Relaxed crystal structures

BiSe2 (C2/m), relaxed in vdW-DF-cx:
{"group": "C2/m", "cell": {"a": 16.755, "b": 4.13, "c": 11.818, "beta": 128.05}, "sites": [["Bi", "4i", 0.1046, 0, 0.3798], ["Bi", "4i", 0.2032, 0, 0.1038], ["Se", "4i", 0.1511, 0, 0.8311], ["Se", "4i", 0.2866, 0, 0.6574], ["Se", "4i", 0.415, 0, 0.4606], ["Se", "4i", 0.4629, 0, 0.0609]]}

Bi2O2Se (I4/mmm), relaxed in vdW-DF-cx:
{"group": "I4/mmm", "cell": {"a": 3.885, "c": 12.172}, "sites": [["Bi", "4e", 0, 0, 0.3543], ["O", "4d", 0, 0.5, 0.25], ["Se", "2a", 0, 0, 0]]}

PrBi2O4Cl (P4/mmm), relaxed in vdW-DF-cx:
{"group": "P4/mmm", "cell": {"a": 3.932, "c": 8.963}, "sites": [["Pr", "1a", 0, 0, 0], ["Bi", "2h", 0.5, 0.5, 0.2867], ["O", "4i", 0, 0.5, 0.1653], ["Cl", "1b", 0, 0, 0.5]]}

Bi2Ge2Se5 (P-3m1), relaxed in vdW-DF-cx:
{"group": "P-3m1", "cell": {"a": 4.055, "c": 16.082}, "sites": [["Bi", "2c", 0, 0, 0.3188], ["Ge", "2d", "1/3", "2/3", 0.0986], ["Se", "1a", 0, 0, 0], ["Se", "2d", "1/3", "2/3", 0.4196], ["Se", "2d", "1/3", "2/3", 0.8049]]}

Bi4GeS7 (P-3m1), relaxed in vdW-DF-cx:
{"group": "P-3m1", "cell": {"a": 3.974, "c": 21.612}, "sites": [["Bi", "2d", "1/3", "2/3", 0.1559], ["Bi", "2d", "1/3", "2/3", 0.4135], ["Ge", "1a", 0, 0, 0], ["S", "1b", 0, 0, 0.5], ["S", "2c", 0, 0, 0.2239], ["S", "2d", "1/3", "2/3", 0.6546], ["S", "2d", "1/3", "2/3", 0.9316]]}

Bi4GeS7 (C2/m), relaxed in vdW-DF-cx:
{"group": "C2/m", "cell": {"a": 12.811, "b": 3.942, "c": 11.918, "beta": 104.52}, "sites": [["Bi", "4i", 0.3801, 0, 0.0753], ["Bi", "4i", 0.1857, 0, 0.3331], ["Ge", "2d", 0, 0.5, 0.5], ["S", "2a", 0, 0, 0], ["S", "4i", 0.7574, 0, 0.1474], ["S", "4i", 0.5328, 0, 0.2918], ["S", "4i", 0.1515, 0, 0.5486]]}

BiInTe (Pnma), relaxed in vdW-DF-cx:
{"group": "Pnma", "cell": {"a": 17.333, "b": 4.462, "c": 5.16}, "sites": [["Bi", "4c", 0.0303, 0.25, 0.1767], ["In", "4c", 0.1694, 0.25, 0.8636], ["Te", "4c", 0.3294, 0.25, 0.0029]]}

BiInTe (P-3m1), relaxed in vdW-DF-cx:
{"group": "P-3m1", "cell": {"a": 4.334, "c": 13.06}, "sites": [["In", "2c", 0, 0, 0.1067], ["Te", "2d", "1/3", "2/3", 0.2143], ["Bi", "2d", "1/3", "2/3", 0.5656]]}
